Relaxed surfaces of LuRuB2 (Pnma)

Miller indices refer to the conventional cell with roughly a = 5.8 Å, b = 5.2 Å, c = 6.3 Å. A slab's termination, or an adsorbate's site, needn't be the most stable one. Unless it was free, the lattice is the bulk crystal's, which may come from another functional.

A (210) slab with Lu12Ru4 beyond the crystal's formula (B32Lu28Ru20), relaxed in r2SCAN:
80
Lattice="6.2604 0 0 0 11.9668 0 0 0 31.5953" pbc="T T F"
Lu 6.227 0.571 8.923
Lu 3.164 6.554 8.923
Lu 6.037 3.965 8.997
Lu 3.354 9.948 8.997
Lu 2.498 2.57 10.061
Lu 0.633 8.554 10.061
Ru 1.295 5.414 10.547
Ru 1.835 11.397 10.547
Ru 5.151 2.061 11.025
Ru 4.239 8.045 11.025
Lu 4.18 4.964 11.416
Lu 5.21 10.948 11.416
B 0.326 3.632 11.541
B 2.804 9.615 11.541
B 3.299 0.736 11.568
B 6.092 6.719 11.568
B 3.358 2.253 12.376
B 6.032 8.236 12.376
B 0.277 5.209 12.461
B 2.853 11.193 12.461
Lu 1.023 1.179 12.683
Lu 2.107 7.162 12.683
Ru 2.011 3.945 12.952
Ru 1.12 9.928 12.952
Ru 4.248 0.618 13.587
Ru 5.143 6.601 13.587
Lu 5.246 3.459 13.845
Lu 4.144 9.442 13.845
B 3.382 5.342 14.058
B 6.008 11.326 14.058
B 2.905 2.3 14.162
B 0.225 8.283 14.162
B 6.023 0.887 14.91
B 3.368 6.871 14.91
B 2.91 3.829 15.001
B 0.22 9.813 15.001
Lu 1.047 5.695 15.212
Lu 2.083 11.678 15.212
Ru 1.142 2.556 15.497
Ru 1.988 8.539 15.497
Ru 4.272 5.213 16.098
Ru 5.118 11.196 16.098
Lu 4.177 2.073 16.383
Lu 5.214 8.057 16.383
B 6.04 3.939 16.595
B 3.35 9.922 16.595
B 0.238 0.898 16.686
B 2.893 6.881 16.686
B 6.035 5.468 17.433
B 3.355 11.452 17.433
B 0.252 2.426 17.538
B 2.878 8.409 17.538
Lu 2.116 4.31 17.751
Lu 1.014 10.293 17.751
Ru 2.012 1.167 18.009
Ru 1.118 7.15 18.009
Ru 5.141 3.823 18.643
Ru 4.25 9.807 18.643
Lu 5.237 0.606 18.912
Lu 4.153 6.589 18.912
B 3.407 2.559 19.135
B 5.983 8.542 19.135
B 0.228 5.515 19.219
B 2.902 11.499 19.219
B 2.962 1.049 20.027
B 0.168 7.032 20.027
B 3.457 4.136 20.055
B 5.934 10.12 20.055
Lu 1.05 2.804 20.179
Lu 2.08 8.787 20.179
Ru 2.021 5.707 20.57
Ru 1.109 11.69 20.57
Ru 4.426 2.355 21.049
Ru 4.965 8.338 21.049
Lu 5.628 5.198 21.534
Lu 3.763 11.181 21.534
Lu 2.907 3.803 22.598
Lu 0.223 9.787 22.598
Lu 0.034 1.214 22.672
Lu 3.097 7.197 22.672

A (210) slab with Lu11Ru3 beyond the crystal's formula (B26Lu24Ru16), relaxed in r2SCAN:
66
Lattice="6.2604 0 0 0 11.9668 0 0 0 29.0625" pbc="T T F"
Lu 2.949 6.281 8.844
Lu 4.253 0.683 8.884
Lu 5.835 3.955 8.983
Lu 3.394 9.54 8.951
B 0.405 0.71 10.149
Lu 0.65 8.465 10.062
Lu 2.156 2.68 10.205
Ru 2.005 11.444 10.392
Ru 1.184 5.408 10.553
Ru 5.266 1.978 10.966
Ru 4.21 7.923 10.979
Lu 5.241 10.861 11.328
B 3.407 0.779 11.475
Lu 4.159 4.973 11.452
B 0.228 3.717 11.58
B 6.075 6.721 11.617
B 2.835 9.568 11.551
B 3.389 2.268 12.355
B 6.003 8.251 12.371
B 2.901 11.158 12.363
B 0.233 5.218 12.516
Lu 1.086 1.116 12.719
Lu 2.089 7.173 12.706
Ru 1.996 3.943 12.944
Ru 1.121 9.921 12.899
Ru 4.264 0.592 13.535
Ru 5.116 6.61 13.609
Lu 5.244 3.457 13.854
Lu 4.146 9.464 13.852
B 2.936 2.289 14.139
B 3.348 5.354 14.08
B 6.029 11.316 14.074
B 0.213 8.306 14.157
B 6.048 0.862 14.905
B 3.325 6.878 14.923
B 2.912 3.814 14.982
B 0.231 9.818 14.988
Lu 1.016 5.71 15.208
Lu 2.115 11.671 15.211
Ru 1.144 2.558 15.453
Ru 1.997 8.576 15.527
Ru 4.264 5.225 16.118
Ru 5.139 11.214 16.163
Lu 5.174 8.051 16.343
Lu 4.172 1.995 16.357
B 6.027 3.95 16.547
B 0.258 0.916 16.691
B 2.872 6.9 16.707
B 3.359 9.977 16.7
B 0.185 2.447 17.445
B 6.033 5.451 17.482
B 3.426 11.566 17.511
Lu 2.102 4.194 17.61
B 2.854 8.389 17.588
Lu 1.019 10.274 17.734
Ru 2.05 1.244 18.083
Ru 0.994 7.19 18.097
Ru 5.076 3.76 18.51
Ru 4.255 9.69 18.671
Lu 4.104 6.488 18.858
B 5.855 8.457 18.914
Lu 5.61 0.703 19
Lu 0.426 5.213 20.079
Lu 2.866 11.595 20.112
Lu 3.312 2.886 20.219
Lu 2.008 8.485 20.179

A (210) slab with Lu12Ru2 beyond the crystal's formula (B32Lu28Ru18), relaxed in r2SCAN:
78
Lattice="6.2604 0 0 0 11.9668 0 0 0 31.5953" pbc="T T F"
Lu 5.585 0.843 8.776
Lu 5.999 4.161 8.976
Lu 3.193 6.734 8.952
Lu 2.272 11.164 9.892
Lu 0.407 8.316 9.969
Lu 2.363 2.642 10.054
Ru 1.324 5.456 10.536
Ru 5.107 2.081 10.994
Ru 4.203 8.033 11.147
Lu 5.204 10.885 11.349
Lu 4.134 4.979 11.415
B 0.287 3.638 11.542
B 3.317 0.725 11.562
B 6.069 6.699 11.639
B 2.852 9.55 11.738
B 3.338 2.261 12.355
B 0.253 5.186 12.441
B 6.027 8.244 12.402
B 2.872 11.198 12.355
Lu 1.034 1.129 12.644
Lu 2.081 7.179 12.705
Ru 1.103 9.934 12.901
Ru 1.991 3.93 12.956
Ru 4.243 0.632 13.567
Ru 5.103 6.6 13.595
Lu 5.245 3.45 13.838
Lu 4.181 9.466 13.908
B 3.359 5.329 14.054
B 6.02 11.328 14.052
B 2.889 2.272 14.154
B 0.22 8.301 14.177
B 6.029 0.881 14.894
B 3.356 6.876 14.916
B 2.894 3.82 15.001
B 0.23 9.817 14.995
Lu 1.027 5.695 15.211
Lu 2.081 11.685 15.205
Ru 1.138 2.545 15.488
Ru 1.997 8.541 15.518
Ru 4.263 5.211 16.078
Ru 5.122 11.206 16.107
Lu 4.179 2.067 16.39
Lu 5.233 8.057 16.384
B 6.03 3.934 16.6
B 3.367 9.932 16.595
B 0.231 0.904 16.701
B 2.904 6.876 16.679
B 6.04 5.451 17.418
B 3.372 11.479 17.442
B 0.241 2.423 17.544
B 2.902 8.422 17.541
Lu 2.08 4.286 17.687
Lu 1.016 10.302 17.757
Ru 2.018 1.153 18.028
Ru 1.157 7.151 18
Ru 4.269 9.821 18.639
Ru 5.157 3.818 18.694
Lu 4.179 6.573 18.89
Lu 5.226 0.656 18.952
B 3.388 2.554 19.241
B 0.233 5.508 19.193
B 6.007 8.566 19.154
B 2.923 11.491 19.241
B 3.409 4.201 19.857
B 2.943 1.059 20.033
B 0.192 7.053 19.956
B 5.974 10.113 20.053
Lu 1.057 2.867 20.246
Lu 2.126 8.772 20.181
Ru 2.058 5.719 20.448
Ru 1.154 11.671 20.601
Ru 4.937 8.295 21.059
Lu 3.897 11.11 21.542
Lu 5.853 5.435 21.627
Lu 3.989 2.587 21.703
Lu 3.068 7.017 22.644
Lu 0.262 9.59 22.619
Lu 0.676 0.942 22.819

A (210) slab with Lu9Ru3 beyond the crystal's formula (B34Lu26Ru20), relaxed in r2SCAN:
80
Lattice="6.2604 0 0 0 11.9668 0 0 0 31.5953" pbc="T T F"
Lu 4.012 7.661 8.944
Lu 5.687 11.004 8.915
Lu 4.969 2.353 9.015
Lu 1.389 3.949 10.124
B 0.342 8.024 10.148
Lu 2.126 9.986 10.189
Ru 0.975 0.818 10.336
Ru 1.919 6.819 10.497
Ru 5.195 9.3 10.919
Ru 4.256 3.515 11.182
Lu 4.07 0.432 11.341
Lu 5.265 6.178 11.344
B 6.052 2.208 11.46
B 3.395 8.12 11.501
B 0.166 11.107 11.499
B 2.852 5.047 11.769
B 6.07 3.717 12.35
B 3.36 9.639 12.346
B 0.205 0.642 12.379
B 2.919 6.632 12.464
Lu 1.046 8.497 12.716
Lu 2.066 2.53 12.756
Ru 1.982 11.324 12.891
Ru 1.126 5.329 12.985
Ru 5.127 2.04 13.54
Ru 4.256 8.002 13.56
Lu 5.228 10.868 13.794
Lu 4.166 4.876 13.918
B 3.352 0.764 14.043
B 6.03 6.737 14.083
B 2.915 9.688 14.133
B 0.222 3.696 14.176
B 3.356 2.281 14.907
B 6.031 8.261 14.912
B 0.231 5.221 15.04
B 2.896 11.206 14.963
Lu 1.035 1.117 15.202
Lu 2.089 7.096 15.25
Ru 1.985 3.957 15.526
Ru 1.136 9.939 15.477
Ru 4.276 0.627 16.069
Ru 5.125 6.612 16.118
Lu 4.171 9.454 16.345
Lu 5.225 3.467 16.393
B 3.364 5.345 16.632
B 6.029 11.33 16.555
B 2.905 2.303 16.689
B 0.23 8.29 16.683
B 6.039 0.888 17.42
B 3.345 6.863 17.462
B 0.231 9.814 17.512
B 2.909 3.82 17.553
Lu 2.094 11.675 17.677
Lu 1.032 5.683 17.801
Ru 2.004 8.549 18.036
Ru 1.133 2.544 18.056
Ru 5.135 11.221 18.61
Ru 4.278 5.226 18.705
Lu 4.195 2.053 18.84
Lu 5.214 8.054 18.879
B 3.341 9.919 19.132
B 0.191 0.866 19.245
B 6.056 3.942 19.216
B 2.9 6.912 19.249
B 3.408 11.504 19.826
B 0.209 2.376 20.135
B 6.094 5.443 20.096
B 2.866 8.431 20.094
Lu 2.191 4.152 20.254
Lu 0.995 10.373 20.251
Ru 2.004 1.069 20.413
Ru 1.065 7.251 20.677
Ru 4.341 9.731 21.099
Ru 5.285 3.766 21.259
Lu 4.135 6.565 21.406
B 5.919 8.526 21.447
Lu 4.871 0.634 21.472
Lu 1.291 2.231 22.58
Lu 0.573 5.546 22.68
Lu 2.249 8.889 22.652

A (210) slab with Lu6Ru2 beyond the crystal's formula (B36Lu24Ru20), relaxed in r2SCAN:
80
Lattice="6.2604 0 0 0 11.9668 0 0 0 29.2789" pbc="T T F"
Lu 4.11 5.284 7.816
Lu 5.28 11.268 7.816
Lu 1.325 1.319 8.956
B 0.311 5.233 9.037
Lu 1.805 7.302 8.956
B 2.82 11.217 9.037
Ru 1.967 4.105 9.341
Ru 1.164 10.089 9.341
Ru 4.169 0.526 9.91
Ru 5.222 6.509 9.91
Lu 5.205 3.389 10.12
Lu 4.185 9.373 10.12
B 3.393 5.368 10.318
B 5.998 11.351 10.318
B 2.923 2.305 10.513
B 0.207 8.288 10.513
B 6.049 0.917 11.164
B 3.341 6.901 11.164
B 2.932 3.831 11.285
B 0.198 9.814 11.285
Lu 1.044 5.69 11.568
Lu 2.087 11.673 11.568
Ru 1.121 2.513 11.789
Ru 2.009 8.496 11.789
Ru 4.265 5.235 12.375
Ru 5.125 11.218 12.375
Lu 4.159 2.088 12.706
Lu 5.232 8.071 12.706
B 6.045 3.94 12.909
B 3.345 9.923 12.909
B 0.211 0.887 12.99
B 2.92 6.87 12.99
B 6.041 5.455 13.749
B 3.35 11.439 13.749
B 0.236 2.415 13.848
B 2.894 8.399 13.848
Lu 2.089 4.312 14.067
Lu 1.041 10.296 14.067
Ru 1.981 1.17 14.352
Ru 1.149 7.153 14.352
Ru 5.111 3.8 14.927
Ru 4.279 9.783 14.927
Lu 5.22 0.657 15.211
Lu 4.171 6.64 15.211
B 3.366 2.554 15.431
B 6.024 8.537 15.431
B 0.219 5.497 15.53
B 2.911 11.481 15.53
B 3.341 4.082 16.289
B 6.05 10.066 16.289
B 2.915 1.029 16.369
B 0.215 7.013 16.369
Lu 1.029 2.881 16.572
Lu 2.101 8.865 16.572
Ru 1.995 5.718 16.904
Ru 1.135 11.701 16.904
Ru 4.252 2.456 17.49
Ru 5.139 8.44 17.49
Lu 5.217 5.263 17.711
Lu 4.174 11.246 17.711
B 6.062 1.139 17.994
B 3.329 7.122 17.994
B 2.919 4.052 18.115
B 0.211 10.035 18.115
B 6.053 2.665 18.766
B 3.338 8.648 18.766
B 2.868 5.585 18.96
B 0.263 11.568 18.96
Lu 2.075 1.58 19.159
Lu 1.055 7.563 19.159
Ru 1.038 4.443 19.369
Ru 2.092 10.427 19.369
Ru 5.097 0.864 19.938
Ru 4.294 6.847 19.938
B 5.95 5.719 20.242
B 3.441 11.703 20.242
Lu 4.455 3.65 20.322
Lu 4.936 9.634 20.322
Lu 2.15 5.668 21.463
Lu 0.98 11.652 21.463

A (210) slab with Lu5Ru3 beyond the crystal's formula (B34Lu22Ru20), relaxed in r2SCAN:
76
Lattice="6.2604 0 0 0 11.9668 0 0 0 29.2789" pbc="T T F"
Lu 5.238 11.232 7.825
Lu 1.23 1.296 9.035
Lu 1.977 7.163 8.986
B 2.786 11.218 9.065
Ru 1.168 10.022 9.331
Ru 1.966 4.031 9.478
Ru 4.17 0.551 9.892
Lu 5.14 3.594 9.917
Ru 5.051 6.699 9.968
Lu 4.157 9.4 10.176
B 6.016 11.348 10.322
B 2.944 2.329 10.448
B 3.306 5.374 10.373
B 0.249 8.185 10.522
B 6.064 0.898 11.171
B 3.334 6.909 11.209
B 2.926 3.826 11.335
B 0.225 9.804 11.269
Lu 0.97 5.713 11.543
Lu 2.082 11.671 11.58
Ru 1.118 2.54 11.79
Ru 1.97 8.502 11.809
Ru 4.253 5.201 12.377
Ru 5.135 11.186 12.367
Lu 4.189 2.086 12.651
Lu 5.218 8.057 12.714
B 6.04 3.943 12.902
B 3.361 9.924 12.913
B 0.212 0.899 12.984
B 2.901 6.878 13.015
B 0.225 2.415 13.833
B 6.032 5.462 13.755
B 3.355 11.444 13.752
B 2.903 8.406 13.859
Lu 2.094 4.301 14.053
Lu 1.046 10.281 14.084
Ru 1.984 1.157 14.34
Ru 1.136 7.131 14.352
Ru 5.125 3.821 14.927
Ru 4.277 9.796 14.939
Lu 5.214 0.672 15.195
Lu 4.167 6.652 15.226
B 3.358 2.547 15.42
B 6.035 8.538 15.446
B 0.228 5.491 15.524
B 2.905 11.475 15.527
B 3.359 4.075 16.264
B 6.049 10.054 16.295
B 2.899 1.029 16.365
B 0.22 7.009 16.377
Lu 1.042 2.895 16.565
Lu 2.071 8.866 16.628
Ru 2.008 5.751 16.902
Ru 1.125 11.734 16.912
Ru 4.291 2.451 17.47
Ru 5.142 8.412 17.489
Lu 5.291 5.239 17.736
Lu 4.179 11.249 17.699
B 3.334 7.126 17.944
B 6.035 1.148 18.01
B 2.926 4.043 18.069
B 0.197 10.054 18.108
B 6.012 2.768 18.757
B 3.316 8.623 18.831
B 2.954 5.579 18.906
B 0.244 11.571 18.957
Lu 2.103 1.553 19.103
Ru 1.209 4.254 19.31
Lu 1.121 7.358 19.362
Ru 2.091 10.402 19.387
Ru 4.294 6.921 19.801
Ru 5.093 0.931 19.948
Lu 5.03 9.656 20.244
B 3.474 11.702 20.214
Lu 4.283 3.789 20.293
Lu 1.022 11.687 21.454

A (210) slab with Lu11Ru5 beyond the crystal's formula (B26Lu24Ru18), relaxed in r2SCAN:
68
Lattice="6.2604 0 0 0 11.9668 0 0 0 29.0625" pbc="T T F"
Lu 0.325 4.952 7.971
Lu 5.457 1.219 8.807
Ru 4.388 3.817 8.785
Lu 3.38 6.522 8.877
Lu 3.375 9.957 8.952
B 6.023 3.628 9.995
Lu 0.691 8.507 10.006
Lu 2.246 2.53 10.095
Ru 1.195 5.306 10.459
Ru 1.833 11.411 10.482
Ru 4.296 8.082 11.011
Ru 5.089 2.081 11.203
Lu 5.277 11.002 11.325
Lu 4.217 4.944 11.352
B 6.113 6.707 11.534
B 2.826 9.646 11.484
B 3.289 0.748 11.559
B 0.305 3.652 11.69
B 6.055 8.256 12.331
B 3.294 2.246 12.409
B 2.864 11.196 12.391
B 0.256 5.219 12.489
Lu 2.133 7.156 12.645
Lu 1.025 1.139 12.747
Ru 1.136 9.935 12.929
Ru 2.015 3.932 12.971
Ru 4.25 0.599 13.591
Ru 5.158 6.621 13.552
Lu 4.167 9.474 13.789
Lu 5.205 3.458 13.888
B 3.366 5.346 14.045
B 0.243 8.293 14.124
B 6.018 11.319 14.078
B 2.895 2.294 14.196
B 6.017 0.875 14.939
B 3.365 6.874 14.867
B 2.894 3.822 15.017
B 0.242 9.815 14.985
Lu 1.055 5.71 15.175
Lu 2.093 11.661 15.273
Ru 1.102 2.546 15.51
Ru 2.011 8.569 15.471
Ru 4.245 5.236 16.092
Ru 5.124 11.199 16.134
Lu 5.236 8.028 16.315
Lu 4.127 2.012 16.417
B 6.004 3.949 16.574
B 0.206 0.912 16.732
B 2.966 6.922 16.653
B 3.396 9.939 16.671
B 5.956 5.515 17.372
B 0.148 2.461 17.529
B 2.972 8.419 17.503
B 3.435 11.489 17.579
Lu 2.043 4.223 17.711
Lu 0.983 10.132 17.737
Ru 1.171 7.087 17.859
Ru 1.965 1.086 18.052
Ru 5.065 3.861 18.603
Ru 4.427 9.724 18.581
Lu 4.014 6.638 18.968
Lu 5.569 0.661 19.056
B 0.237 5.54 19.068
Lu 2.886 11.178 20.111
Lu 2.88 2.646 20.186
Ru 1.873 5.351 20.278
Lu 0.804 7.949 20.256
Lu 5.935 4.216 21.091

A (210) slab with Lu4Ru2 beyond the crystal's formula (B32Lu20Ru18), relaxed in r2SCAN:
70
Lattice="6.2604 0 0 0 11.9668 0 0 0 26.5296" pbc="T T F"
Lu 1.009 3.811 7.663
Lu 2.123 10.05 7.699
Ru 1.204 0.791 8.109
Lu 4.239 0.474 8.584
Ru 4.363 3.566 8.632
Lu 5.104 6.454 8.646
Ru 5.013 9.523 8.662
B 3.298 8.143 9.012
B 6.118 2.158 9.069
B 2.902 4.994 9.087
B 0.238 11.012 9.094
B 2.757 6.652 9.612
B 6.084 3.691 9.876
B 3.304 9.646 9.893
B 0.236 0.619 9.952
Lu 2.175 2.553 10.183
Lu 0.988 8.519 10.158
Ru 1.15 5.356 10.377
Ru 2.005 11.333 10.448
Ru 5.135 1.981 11.029
Ru 4.262 8.008 11.076
Lu 4.202 4.923 11.281
Lu 5.198 10.854 11.291
B 3.368 0.746 11.527
B 6.039 6.732 11.503
B 0.229 3.707 11.64
B 2.866 9.66 11.649
B 3.368 2.289 12.39
B 0.224 5.23 12.44
B 6.02 8.266 12.369
B 2.899 11.213 12.48
Lu 1.031 1.102 12.702
Lu 2.094 7.102 12.674
Ru 2.014 3.942 12.965
Ru 1.131 9.924 12.972
Ru 4.247 0.642 13.565
Ru 5.129 6.626 13.557
Lu 5.229 3.482 13.827
Lu 4.166 9.449 13.855
B 3.362 5.338 14.049
B 2.892 2.295 14.14
B 6.036 11.321 14.089
B 0.24 8.285 14.16
B 6.032 0.876 14.889
B 3.394 6.89 14.88
B 2.892 3.838 15.003
B 0.222 9.819 15.027
Lu 1.062 5.697 15.239
Lu 2.058 11.628 15.249
Ru 1.126 2.603 15.501
Ru 1.998 8.543 15.454
Ru 4.256 5.217 16.082
Ru 5.11 11.195 16.153
Lu 4.085 2.031 16.346
Lu 5.273 8.032 16.372
B 6.025 3.965 16.577
B 2.956 6.905 16.636
B 0.176 0.892 16.654
B 3.503 9.899 16.918
B 6.022 5.539 17.436
B 3.359 11.557 17.442
B 0.143 2.426 17.461
B 2.962 8.408 17.517
Ru 1.898 1.017 17.898
Lu 2.022 4.11 17.946
Ru 1.247 7.028 17.867
Lu 1.156 10.097 17.884
Ru 5.056 3.793 18.42
Lu 4.138 6.501 18.83
Lu 5.251 0.773 18.867

A (210) slab with Lu4Ru4 beyond the crystal's formula (B32Lu20Ru20), relaxed in r2SCAN:
72
Lattice="6.2604 0 0 0 11.9668 0 0 0 26.5296" pbc="T T F"
Lu 1.08 3.973 7.651
Lu 2.05 9.956 7.651
Ru 1.101 0.762 8.087
Ru 2.029 6.746 8.087
Lu 4.194 0.423 8.606
Ru 4.364 3.567 8.604
Lu 5.196 6.406 8.606
Ru 5.026 9.55 8.604
B 6.096 2.18 9.009
B 3.294 8.163 9.009
B 2.899 5.018 9.094
B 0.231 11.002 9.094
B 6.068 3.713 9.844
B 3.322 9.697 9.844
B 0.227 0.638 9.957
B 2.903 6.621 9.957
Lu 2.161 2.539 10.167
Lu 0.97 8.523 10.167
Ru 1.162 5.34 10.435
Ru 1.968 11.323 10.435
Ru 5.144 1.988 11.002
Ru 4.246 7.971 11.002
Lu 4.211 4.877 11.296
Lu 5.18 10.861 11.296
B 3.362 0.758 11.517
B 6.029 6.742 11.517
B 0.241 3.7 11.635
B 2.889 9.684 11.635
B 3.36 2.284 12.382
B 6.031 8.267 12.382
B 0.228 5.224 12.464
B 2.902 11.207 12.464
Lu 1.034 1.11 12.689
Lu 2.096 7.093 12.689
Ru 2.005 3.937 12.973
Ru 1.125 9.921 12.973
Ru 4.256 0.646 13.557
Ru 5.135 6.63 13.557
Lu 5.226 3.474 13.841
Lu 4.164 9.458 13.841
B 2.9 2.3 14.148
B 3.358 5.344 14.066
B 0.23 8.284 14.148
B 6.032 11.327 14.066
B 6.02 0.884 14.895
B 3.371 6.867 14.895
B 2.899 3.825 15.013
B 0.231 9.809 15.013
Lu 1.081 5.69 15.234
Lu 2.05 11.673 15.234
Ru 1.116 2.596 15.527
Ru 2.014 8.579 15.527
Ru 4.292 5.227 16.095
Ru 5.099 11.211 16.095
Lu 4.1 2.044 16.363
Lu 5.291 8.028 16.363
B 6.033 3.946 16.573
B 3.357 9.929 16.573
B 0.192 0.871 16.685
B 2.938 6.854 16.685
B 6.029 5.549 17.436
B 3.362 11.532 17.436
B 0.164 2.404 17.521
B 2.966 8.388 17.521
Ru 1.896 1.017 17.925
Lu 2.066 4.161 17.924
Ru 1.234 7 17.925
Lu 1.064 10.144 17.924
Ru 5.159 3.822 18.442
Ru 4.231 9.805 18.442
Lu 5.18 0.611 18.879
Lu 4.21 6.594 18.879

A (210) slab with Lu3Ru3 beyond the crystal's formula (B34Lu20Ru20), relaxed in r2SCAN:
74
Lattice="6.2604 0 0 0 11.9668 0 0 0 26.9436" pbc="T T F"
Lu 1.11 8.561 7.849
Lu 2.076 2.593 7.858
B 0.311 0.738 7.963
Ru 1.142 5.369 8.299
Ru 1.834 11.44 8.252
Ru 5.202 2.009 8.74
Lu 4.241 5.052 8.782
Ru 4.325 8.092 8.82
Lu 5.12 10.879 8.835
B 3.345 0.772 9.195
B 6.119 6.768 9.215
B 0.217 3.671 9.28
B 2.878 9.581 9.338
B 3.32 2.27 10.044
B 6.054 8.3 10.037
B 2.9 11.193 10.093
B 0.217 5.205 10.166
Lu 0.999 1.128 10.42
Lu 2.154 7.128 10.387
Ru 2.016 3.938 10.624
Ru 1.134 9.922 10.632
Ru 4.255 0.599 11.212
Ru 5.146 6.582 11.21
Lu 5.198 3.474 11.483
Lu 4.187 9.462 11.515
B 3.361 5.344 11.73
B 6.024 11.315 11.741
B 2.914 2.301 11.834
B 0.225 8.285 11.843
B 6.024 0.876 12.598
B 3.362 6.863 12.59
B 2.916 3.819 12.668
B 0.219 9.804 12.679
Lu 1.039 5.688 12.89
Lu 2.092 11.671 12.908
Ru 1.145 2.547 13.172
Ru 1.997 8.527 13.174
Ru 4.263 5.224 13.77
Ru 5.115 11.204 13.771
Lu 4.168 2.081 14.035
Lu 5.221 8.064 14.054
B 0.236 0.908 14.346
B 6.041 3.948 14.265
B 3.345 9.933 14.275
B 2.899 6.889 14.354
B 6.036 5.466 15.101
B 3.346 11.45 15.109
B 0.236 2.437 15.202
B 2.899 8.407 15.214
Lu 2.074 4.29 15.429
Lu 1.062 10.278 15.461
Ru 2.005 1.186 15.732
Ru 1.114 7.17 15.733
Ru 5.126 3.83 16.312
Ru 4.244 9.813 16.319
Lu 5.261 0.657 16.523
Lu 4.106 6.624 16.557
B 6.043 8.546 16.778
B 3.36 2.559 16.851
B 0.206 5.452 16.906
B 2.941 11.481 16.9
B 3.382 4.17 17.606
B 2.916 1.013 17.748
B 0.141 6.984 17.729
B 6.044 10.08 17.663
Lu 1.14 2.872 18.109
Ru 1.935 5.659 18.123
Lu 2.02 8.699 18.162
Ru 1.059 11.743 18.204
Ru 5.119 8.383 18.644
Ru 4.427 2.312 18.692
B 5.949 1.046 18.981
Lu 5.15 5.191 19.094
Lu 4.184 11.159 19.085

A (210) slab with Lu2Ru2 beyond the crystal's formula (B36Lu20Ru20), relaxed in r2SCAN:
76
Lattice="6.2604 0 0 0 11.9668 0 0 0 26.9436" pbc="T T F"
Lu 2.063 2.607 7.844
Lu 1.067 8.59 7.844
B 0.333 0.735 7.945
B 2.797 6.718 7.945
Ru 1.277 5.45 8.258
Ru 1.853 11.433 8.258
Ru 5.229 2.001 8.749
Ru 4.161 7.984 8.749
Lu 4.298 4.932 8.815
Lu 5.093 10.915 8.815
B 3.343 0.78 9.185
B 6.048 6.763 9.185
B 0.255 3.638 9.324
B 2.875 9.622 9.324
B 3.337 2.279 10.023
B 6.054 8.263 10.023
B 0.229 5.202 10.119
B 2.901 11.186 10.119
Lu 1.013 1.131 10.421
Lu 2.117 7.115 10.421
Ru 2.035 3.933 10.619
Ru 1.095 9.916 10.619
Ru 4.257 0.606 11.205
Ru 5.133 6.589 11.205
Lu 5.219 3.473 11.508
Lu 4.172 9.456 11.508
B 3.363 5.336 11.742
B 6.027 11.319 11.742
B 2.928 2.302 11.833
B 0.202 8.286 11.833
B 6.029 0.873 12.596
B 3.362 6.857 12.596
B 2.925 3.818 12.673
B 0.205 9.802 12.673
Lu 1.038 5.684 12.898
Lu 2.092 11.668 12.898
Ru 1.154 2.547 13.169
Ru 1.976 8.531 13.169
Ru 4.285 5.221 13.775
Ru 5.106 11.204 13.775
Lu 4.169 2.084 14.046
Lu 5.222 8.068 14.046
B 0.232 0.911 14.348
B 6.055 3.95 14.27
B 2.899 6.895 14.348
B 3.335 9.933 14.27
B 6.058 5.466 15.11
B 3.332 11.45 15.11
B 0.233 2.432 15.202
B 2.897 8.416 15.202
Lu 2.089 4.296 15.436
Lu 1.042 10.279 15.436
Ru 2.003 1.179 15.738
Ru 1.127 7.162 15.738
Ru 5.165 3.835 16.325
Ru 4.225 9.819 16.325
Lu 5.248 0.654 16.523
Lu 4.143 6.637 16.523
B 3.359 2.566 16.825
B 6.031 8.549 16.825
B 0.206 5.489 16.921
B 2.924 11.472 16.921
B 3.385 4.13 17.62
B 6.006 10.113 17.62
B 2.918 1.005 17.758
B 0.212 6.989 17.758
Lu 1.168 2.836 18.128
Lu 1.962 8.82 18.128
Ru 2.099 5.767 18.195
Ru 1.031 11.751 18.195
Ru 4.407 2.318 18.686
Ru 4.983 8.302 18.686
B 5.927 1.05 18.999
B 3.464 7.033 18.999
Lu 5.194 5.161 19.1
Lu 4.197 11.145 19.1
